Relaxed structures from a DFT study of the aqueous equilibrium [Ru(H2O)6]²⁺ + C2H3O2⁻ ⇌ [Ru(C2H3O2)(H2O)5]⁺ + H2O; ligand, in any protonation state: acetate

They can include metastable forms and fragments. Learned potentials proposed many of the starting structures.

A dissolved species (2 C, 13 H, 7 O and 1 Ru atoms, charge +1, singlet), relaxed in B3LYP-D4 in a continuum of water:
23
pbc="F F F"
Ru -0.078 -0.608 0.701
O 0.091 1.129 -0.422
C 0.036 1.225 -1.695
C 0.192 2.606 -2.288
O -0.135 0.244 -2.47
H 0.28 3.377 -1.512
H 1.09 2.623 -2.926
H -0.672 2.826 -2.934
O -0.289 -2.343 1.984
O 2.042 -0.893 0.612
O 0.166 0.662 2.42
O -0.324 -1.858 -1.006
O -2.202 -0.349 0.794
H 0.374 -2.402 2.691
H -0.219 -3.186 1.505
H 2.48 -0.83 1.477
H 2.482 -0.225 0.058
H 0.323 1.588 2.166
H -0.613 0.691 3
H 0.421 -2.465 -1.138
H -0.247 -1.149 -1.726
H -2.5 0.431 0.298
H -2.697 -1.094 0.413

A dissolved species (2 C, 11 H, 6 O and 1 Ru atoms, charge +1, singlet), relaxed in B3LYP-D4 in a continuum of water:
20
pbc="F F F"
Ru 0.502 -0.26 0.014
O -1.471 -0.109 -0.78
C -1.748 0.858 0.006
C -3.069 1.556 -0.033
O -0.819 1.215 0.805
H -3.327 1.947 0.96
H -2.993 2.408 -0.73
H -3.853 0.879 -0.399
O 1.518 -1.883 -0.984
O 1.169 1.156 -1.441
O 2.406 -0.074 1.014
O -0.217 -1.652 1.468
H 2.391 -1.641 -1.337
H 1.028 -2.237 -1.743
H 1.058 0.849 -2.357
H 2.113 1.372 -1.36
H 2.36 0.411 1.854
H 2.813 -0.928 1.239
H 0.226 -2.515 1.421
H -0.088 -1.352 2.384

A dissolved species (2 C, 13 H, 7 O and 1 Ru atoms, charge +1, singlet), relaxed in B3LYP-D4 in a continuum of water:
23
pbc="F F F"
Ru -0.551 -0.672 -0.366
O 1.937 1.467 -0.473
C 1.182 1.632 0.525
C 1.495 2.743 1.501
O 0.153 0.915 0.77
H 0.781 2.768 2.334
H 1.474 3.707 0.968
H 2.516 2.608 1.891
O 1.012 -0.524 -1.806
O -2.17 -0.747 1.05
O -1.416 -2.325 -1.474
O -1.712 0.667 -1.572
O 0.591 -2.047 0.807
H 0.98 -1.632 1.596
H -2.051 -0.098 1.765
H -0.984 -2.475 -2.331
H -1.44 1.594 -1.467
H 1.616 -1.284 -1.786
H 1.52 0.252 -1.398
H -2.265 -1.602 1.501
H 1.346 -2.426 0.326
H -1.357 -3.177 -1.012
H -2.658 0.657 -1.349

A dissolved species (2 C, 13 H, 7 O and 1 Ru atoms, charge +1, singlet), relaxed in B3LYP-D4 in a continuum of water:
23
pbc="F F F"
Ru -0.38 -0.175 0.802
O 0.477 0.947 -0.732
C 0.768 0.448 -1.874
C 1.376 1.374 -2.9
O 0.572 -0.764 -2.171
H 2.361 0.983 -3.198
H 0.741 1.382 -3.8
H 1.485 2.396 -2.516
O 0.989 0.738 2.177
O 0.983 -1.765 0.344
O -1.746 1.419 1.238
O -1.745 -1.016 -0.62
O -1.301 -1.315 2.398
H 1.385 0.118 2.812
H 1.745 1.154 1.728
H 0.654 -2.647 0.583
H 0.986 -1.734 -0.642
H -2.128 1.828 0.443
H -1.326 2.152 1.72
H -2.098 -1.882 -0.359
H -1.17 -1.183 -1.399
H -1.951 -0.803 2.908
H -0.676 -1.657 3.058

A dissolved species (2 C, 13 H, 7 O and 1 Ru atoms, charge +1, singlet), relaxed in B3LYP-D4 in a continuum of water:
23
pbc="F F F"
Ru -0.626 0.466 0.504
O 0.657 -0.151 -1.006
C 1.351 -1.223 -1.028
C 2.215 -1.458 -2.246
O 1.35 -2.084 -0.106
H 1.883 -2.381 -2.748
H 3.258 -1.616 -1.929
H 2.164 -0.619 -2.951
O -2.021 1.207 1.991
O 0.985 1.465 1.498
O -0.974 2.2 -0.721
O -2.254 -0.545 -0.453
O -0.266 -1.252 1.71
H 0.376 -1.738 1.096
H -2.082 0.634 2.773
H -1.793 2.084 2.342
H 1.796 1.486 0.963
H 1.243 1.029 2.327
H -0.481 2.155 -1.558
H -0.693 3.034 -0.31
H -3.026 0.023 -0.614
H -2.015 -0.898 -1.326
H -1.048 -1.82 1.794

A dissolved species (2 C, 13 H, 7 O and 1 Ru atoms, charge +1, singlet), relaxed in B3LYP-D4 in a continuum of water:
23
pbc="F F F"
Ru -0.53 0.444 0.524
O 0.692 -0.145 -1.05
C 1.407 -1.202 -1.108
C 2.212 -1.421 -2.368
O 1.473 -2.062 -0.186
H 1.867 -2.346 -2.857
H 3.272 -1.565 -2.106
H 2.114 -0.581 -3.067
O -1.876 1.141 2.07
O 1.136 1.437 1.436
O -0.905 2.219 -0.633
O -2.164 -0.591 -0.389
O -0.088 -1.279 1.697
H 0.541 -1.745 1.053
H -1.745 0.694 2.923
H -1.793 2.089 2.269
H 1.61 0.873 2.07
H 0.887 2.228 1.942
H -1.82 2.287 -0.954
H -0.357 2.242 -1.436
H -3.021 -0.145 -0.284
H -2.055 -0.707 -1.348
H -0.855 -1.865 1.801

A dissolved species with 12 outer waters (2 C, 37 H, 19 O and 1 Ru atoms, charge +1, singlet), relaxed in B3LYP-D4 in a continuum of water:
59
pbc="F F F"
Ru -0.533 0.495 -0.319
O 0.324 1.66 -1.847
C 0.564 1.227 -3.033
C 1.306 2.168 -3.951
O 0.244 0.077 -3.427
H 2.387 1.99 -3.824
H 1.05 1.97 -5.001
H 1.103 3.217 -3.698
O 0.813 1.349 1.133
O 0.875 -1.028 -0.862
O -1.948 2.058 0.111
O -1.88 -0.31 -1.792
O -1.423 -0.705 1.255
H 1.484 0.731 1.528
H 1.306 2.101 0.728
H 0.746 -1.948 -0.49
H 0.807 -1.099 -1.833
H -2.54 2.197 -0.669
H -1.531 2.936 0.329
H -2.25 -1.178 -1.498
H -1.287 -0.453 -2.566
H -1.941 -0.123 1.872
H -0.762 -1.193 1.811
O -2.751 -2.444 -0.384
H -2.376 -1.903 0.355
H -3.706 -2.489 -0.223
O 0.458 -2.161 2.536
H 0.592 -2.774 1.763
H 0.222 -2.714 3.295
O -0.744 4.331 0.93
H 0.131 4.206 0.5
H -0.623 3.973 1.834
O 2.488 -0.388 2.337
H 1.816 -1.082 2.556
H 2.863 -0.095 3.181
O 3.589 -1.117 -0.112
H 3.413 -0.879 0.824
H 2.707 -0.983 -0.521
O -0.472 2.638 3.205
H 0.054 2.11 2.557
H 0.087 2.729 3.99
O -2.798 1.198 2.6
H -2.764 1.608 1.707
H -2.064 1.662 3.06
O 3.434 -3.869 -0.295
H 3.946 -4.29 0.411
H 3.599 -2.897 -0.193
O -3.399 1.959 -2.173
H -4.357 1.844 -2.081
H -3.026 1.049 -2.195
O 0.787 -3.437 0.23
H 0.102 -4.059 -0.12
H 1.688 -3.788 0.028
O -1.362 -4.797 -0.721
H -1.946 -4.012 -0.582
H -1.71 -5.482 -0.13
O 1.57 3.479 -0.365
H 1.202 2.926 -1.102
H 2.433 3.806 -0.659

A dissolved species (12 H, 6 O and 1 Ru atoms, charge +2, singlet), relaxed in B3LYP-D4 in a continuum of water:
19
pbc="F F F"
Ru -0.055 0.081 0.027
O -1.784 -0.555 -1.053
O 1.668 0.806 1.059
O -1.232 0.627 1.723
O 0.186 -1.865 0.873
O -0.368 2.049 -0.744
O 1.125 -0.468 -1.666
H -1.571 -1.072 -1.848
H -2.394 -1.112 -0.542
H 1.501 1.006 1.995
H 2.417 0.186 1.062
H -1.746 -0.107 2.1
H -1.882 1.325 1.538
H 1.077 -2.037 1.222
H 0.014 -2.589 0.248
H 0.447 2.562 -0.876
H -0.822 2.064 -1.603
H 1.644 0.264 -2.04
H 1.774 -1.166 -1.476

A dissolved species (12 H, 6 O and 1 Ru atoms, charge +2, singlet), relaxed in B3LYP-D4 in a continuum of water:
19
pbc="F F F"
Ru -0.085 -0.083 0.037
O -1.148 -1.482 -1.178
O -1.929 0.416 0.993
O 0.191 -1.627 1.486
O 0.884 1.35 1.289
O 1.78 -0.648 -0.837
O -0.404 1.391 -1.476
H -0.97 -1.39 -2.129
H 0.411 1.804 -1.806
H 1.602 0.982 1.832
H 1.7 -1.037 -1.724
H -1.953 1.32 1.347
H -0.273 -1.465 2.325
H 2.406 0.088 -0.938
H 1.119 -1.775 1.732
H 1.289 2.087 0.8
H -0.968 2.131 -1.193
H -0.946 -2.41 -0.971
H -2.706 0.348 0.412

A dissolved species with 12 outer waters (36 H, 18 O and 1 Ru atoms, charge +2, singlet), relaxed in B3LYP-D4 in a continuum of water:
55
pbc="F F F"
Ru -0.535 0.122 -0.148
O -1.502 -1.615 -0.957
O -2.384 0.604 0.848
O 0.135 -0.99 1.57
O 0.361 1.914 0.662
O 1.286 -0.419 -1.16
O -1.194 1.193 -1.899
H -0.971 -1.974 -1.705
H -0.705 2.053 -1.957
H 1.325 1.812 0.877
H 1.085 -1.021 -1.918
H -2.219 1.304 1.533
H -0.155 -0.639 2.449
H 1.788 0.355 -1.518
H 1.124 -1.065 1.583
H 0.338 2.619 -0.025
H -2.15 1.42 -1.811
H -1.552 -2.334 -0.284
H -3.027 0.98 0.203
O -1.453 2.304 2.73
H -0.683 2.335 2.122
H -1.265 1.536 3.314
O 3.025 1.604 0.998
H 3.114 0.63 1.159
H 3.546 2.054 1.679
O 2.715 1.836 -1.719
H 3.033 1.87 -0.786
H 3.505 1.844 -2.28
O -3.159 -1.409 2.633
H -2.705 -2.193 2.261
H -3.034 -0.726 1.937
O 0.233 -2.056 -3.032
H -0.148 -1.42 -3.691
H 0.579 -2.813 -3.526
O -1.047 -0.193 3.881
H -1.864 -0.689 3.618
H -0.784 -0.535 4.749
O 2.764 -1.076 1.063
H 3.387 -1.835 1.159
H 2.446 -1.065 0.133
O -3.83 1.578 -1.272
H -4.228 2.463 -1.253
H -4.495 1.004 -1.686
O 4.516 -3.151 1.456
H 5.287 -3.132 0.867
H 4.126 -4.029 1.315
O 0.439 3.315 -1.699
H 0.422 4.22 -2.045
H 1.34 2.95 -1.873
O -1.438 -3.189 1.266
H -0.701 -2.575 1.496
H -1.09 -4.088 1.362
O -0.851 0.003 -4.384
H -1.726 -0.151 -4.771
H -1.026 0.461 -3.527

A dissolved species (2 C, 13 H, 7 O and 1 Ru atoms, charge +1, singlet), relaxed in B3LYP-D4 in a continuum of water:
23
pbc="F F F"
Ru 0.18 -0.314 -0.858
O -0.162 0.978 0.733
C -0.445 0.652 1.935
C -0.704 1.779 2.91
O -0.533 -0.539 2.343
H -0.456 2.756 2.477
H -1.77 1.767 3.188
H -0.123 1.615 3.83
O 0.594 -1.561 -2.58
O 2.286 -0.213 -0.5
O -0.052 -2.062 0.336
O -1.922 -0.376 -1.269
O 0.345 1.44 -2.096
H 2.513 -0.183 0.444
H -2.33 -1.218 -1.005
H -0.062 2.224 -1.69
H -0.233 -1.617 1.228
H 0.315 -1.166 -3.422
H 1.268 1.696 -2.26
H 2.779 -0.972 -0.856
H -2.416 0.303 -0.78
H 0.773 -2.562 0.44
H 0.153 -2.427 -2.551

A dissolved species (2 C, 11 H, 6 O and 1 Ru atoms, charge +1, singlet), relaxed in B3LYP-D4 in a continuum of water:
20
pbc="F F F"
Ru -0.53 0.185 0.055
O 1.563 0.51 0.303
C 1.828 -0.665 -0.121
C 3.232 -1.153 -0.27
O 0.824 -1.386 -0.439
H 3.883 -0.688 0.483
H 3.598 -0.863 -1.269
H 3.271 -2.248 -0.191
O -2.537 -0.484 -0.373
O -0.383 0.904 -1.953
O -1.576 1.957 0.705
O -0.625 -0.557 2.056
H -2.596 -1.429 -0.588
H -3.159 -0.353 0.363
H -1.233 0.885 -2.424
H -0.083 1.827 -2.011
H -2.29 2.236 0.107
H -1.004 2.736 0.795
H -1.138 0.017 2.65
H -1.047 -1.431 2.123

A dissolved species (2 C, 13 H, 7 O and 1 Ru atoms, charge +1, singlet), relaxed in B3LYP-D4 in a continuum of water:
23
pbc="F F F"
Ru -0.449 0.772 0.245
O 0.766 -0.912 0.345
C 1.064 -1.699 -0.616
C 1.948 -2.88 -0.288
O 0.659 -1.553 -1.802
H 1.365 -3.808 -0.407
H 2.335 -2.827 0.738
H 2.783 -2.924 -1.003
O 1.267 2.007 -0.097
O -0.131 1.001 2.362
O -1.66 2.568 0.241
O -2.158 -0.449 0.655
O -0.806 0.551 -1.842
H 1.905 1.615 -0.716
H 1.047 2.875 -0.477
H -0.808 0.557 2.899
H 0.712 0.621 2.661
H -2.008 2.808 1.116
H -2.441 2.512 -0.334
H -2.813 -0.439 -0.063
H -1.92 -1.385 0.763
H -0.243 -0.276 -2.01
H -0.413 1.264 -2.37

A dissolved species (2 C, 13 H, 7 O and 1 Ru atoms, charge +1, singlet), relaxed in B3LYP-D4 in a continuum of water:
23
pbc="F F F"
Ru -0.662 -0.15 -0.618
O 0.427 0.982 0.755
C 1.411 0.504 1.419
C 2.123 1.436 2.37
O 1.804 -0.691 1.311
H 2.103 1.004 3.383
H 1.669 2.435 2.383
H 3.18 1.515 2.07
O -2.465 0.688 0.183
O 1.186 -0.913 -1.39
O -0.627 1.465 -2.028
O -1.871 -1.256 -2.033
O -0.676 -1.763 0.794
H 1.703 -1.075 -0.57
H -0.759 -2.641 0.389
H -1.822 -0.903 -2.937
H -2.383 0.935 1.119
H -1.103 2.254 -1.719
H 0.24 -1.716 1.155
H 0.27 1.776 -2.236
H -3.224 0.082 0.148
H 1.108 -1.775 -1.831
H -1.63 -2.193 -2.116

A dissolved species (2 C, 13 H, 7 O and 1 Ru atoms, charge +1, singlet), relaxed in B3LYP-D4 in a continuum of water:
23
pbc="F F F"
Ru 0.294 0.859 -0.174
O -0.633 -0.996 -0.274
C -0.49 -1.966 0.545
C -1.252 -3.236 0.241
O 0.255 -1.928 1.562
H -1.697 -3.639 1.162
H -0.539 -3.988 -0.136
H -2.029 -3.073 -0.517
O 1.377 0.381 1.596
O 1.918 0.131 -1.365
O 1.232 2.814 -0.204
O -1.306 1.603 1.038
O -0.813 1.341 -1.955
H 2.335 0.325 1.446
H -1.498 2.017 -1.819
H 1.735 -0.738 -1.76
H 1.621 3.07 0.649
H -1.025 1.827 1.941
H 2.143 0.706 -2.115
H -1.291 0.569 -2.304
H 0.629 3.54 -0.431
H 1.051 -0.569 1.723
H -2.017 0.951 1.153

A dissolved species (2 C, 13 H, 7 O and 1 Ru atoms, charge +1, singlet), relaxed in B3LYP-D4 in a continuum of water:
23
pbc="F F F"
Ru -0.107 0.791 0.4
O 0.796 -0.824 -0.552
C 0.219 -1.871 -1.001
C 1.093 -2.905 -1.674
O -1.023 -2.084 -0.921
H 2.155 -2.632 -1.631
H 0.783 -3.006 -2.726
H 0.94 -3.883 -1.192
O 1.834 1.72 0.452
O -0.929 2.498 1.445
O 0.322 -0.115 2.288
O -2.05 -0.077 0.302
O -0.47 1.708 -1.503
H -0.646 2.662 -1.439
H -0.355 0.045 2.966
H -2.4 -0.319 1.174
H -1.831 2.731 1.169
H 2.324 1.513 1.266
H -0.412 3.312 1.332
H 2.413 1.424 -0.27
H -1.248 1.34 -1.955
H 0.401 -1.082 2.231
H -1.81 -0.946 -0.162

A dissolved species (2 C, 13 H, 7 O and 1 Ru atoms, charge +1, singlet), relaxed in B3LYP-D4 in a continuum of water:
23
pbc="F F F"
Ru -0.133 0.7 0.498
O 0.729 -0.792 -0.666
C 0.118 -1.721 -1.295
C 0.965 -2.685 -2.093
O -1.135 -1.871 -1.29
H 2.037 -2.477 -1.981
H 0.686 -2.613 -3.156
H 0.75 -3.715 -1.767
O 1.863 1.466 0.752
O -0.9 2.273 1.77
O 0.055 -0.549 2.225
O -2.116 -0.014 0.186
O -0.344 1.924 -1.248
H -0.417 2.871 -1.046
H 0.779 -1.194 2.161
H -2.516 -0.366 0.997
H -1.849 2.444 1.649
H 2.226 1.297 1.637
H -0.47 3.134 1.636
H 2.492 1.045 0.141
H -1.144 1.715 -1.759
H 0.225 -0.056 3.045
H -1.9 -0.815 -0.396

A dissolved species (2 C, 13 H, 7 O and 1 Ru atoms, charge +1, singlet), relaxed in B3LYP-D4 in a continuum of water:
23
pbc="F F F"
Ru 0.239 0.84 -0.095
O -0.639 -1.02 -0.392
C -0.273 -2.128 0.129
C -1.064 -3.36 -0.248
O 0.7 -2.248 0.923
H -1.417 -3.862 0.666
H -0.399 -4.066 -0.771
H -1.917 -3.117 -0.892
O 1.695 0.095 1.268
O 1.603 0.455 -1.704
O 1.088 2.822 0.099
O -1.107 1.185 1.531
O -1.185 1.567 -1.538
H 1.556 0.42 2.172
H -1.839 2.184 -1.168
H 1.944 1.269 -2.112
H 1.816 2.866 0.742
H -1.869 0.582 1.523
H 2.395 -0.031 -1.417
H -1.712 0.843 -1.916
H 0.459 3.505 0.386
H 1.418 -0.88 1.27
H -1.491 2.078 1.545

A dissolved species with 12 outer waters (2 C, 37 H, 19 O and 1 Ru atoms, charge +1, singlet), relaxed in B3LYP-D4 in a continuum of water:
59
pbc="F F F"
Ru 0.133 0.191 0.42
O 1.476 1.322 1.581
C 2.276 0.885 2.476
C 3.111 1.91 3.207
O 2.382 -0.336 2.784
H 2.51 2.316 4.038
H 3.38 2.746 2.548
H 4.012 1.447 3.628
O -1.444 0.883 1.703
O 1.732 -0.547 -0.83
O -0.022 1.927 -0.817
O -1.284 -0.943 -0.756
O 0.306 -1.526 1.693
H 2.481 -0.941 -0.307
H 0.457 -2.304 1.11
H -1.248 -0.776 -1.733
H -2.285 0.415 1.496
H -0.937 2.115 -1.139
H 1.142 -1.308 2.186
H 0.589 1.915 -1.583
H -1.65 1.846 1.604
H 1.457 -1.255 -1.469
H -0.989 -1.884 -0.643
O -1.974 -4.911 0.964
H -2.814 -5.067 0.506
H -2.135 -4.117 1.535
O 3.716 -1.575 0.677
H 3.347 -1.25 1.528
H 3.65 -2.541 0.727
O -2.205 -2.611 2.485
H -2.796 -2.017 1.975
H -1.318 -2.213 2.361
O 0.071 1.475 -4.478
H 0.834 1.556 -3.86
H -0.462 2.27 -4.324
O -2.617 2.586 -1.186
H -2.53 2.989 -0.293
H -3.162 1.795 -1.05
O -1.905 3.54 1.323
H -2.405 4.031 1.991
H -0.953 3.812 1.427
O 2.073 1.486 -2.596
H 2.849 2.049 -2.462
H 2.157 0.729 -1.965
O 0.744 3.969 1.627
H 1.066 3.034 1.58
H 1.144 4.409 0.862
O -3.469 -0.738 0.814
H -4.343 -0.523 0.457
H -2.861 -0.85 0.045
O 0.981 -2.412 -2.677
H 1.637 -2.564 -3.374
H 0.255 -1.892 -3.098
O -0.12 -3.332 -0.274
H 0.274 -3.49 -1.15
H -0.735 -4.066 -0.039
O -1.058 -0.737 -3.432
H -0.708 0.096 -3.849
H -1.812 -1.019 -3.973
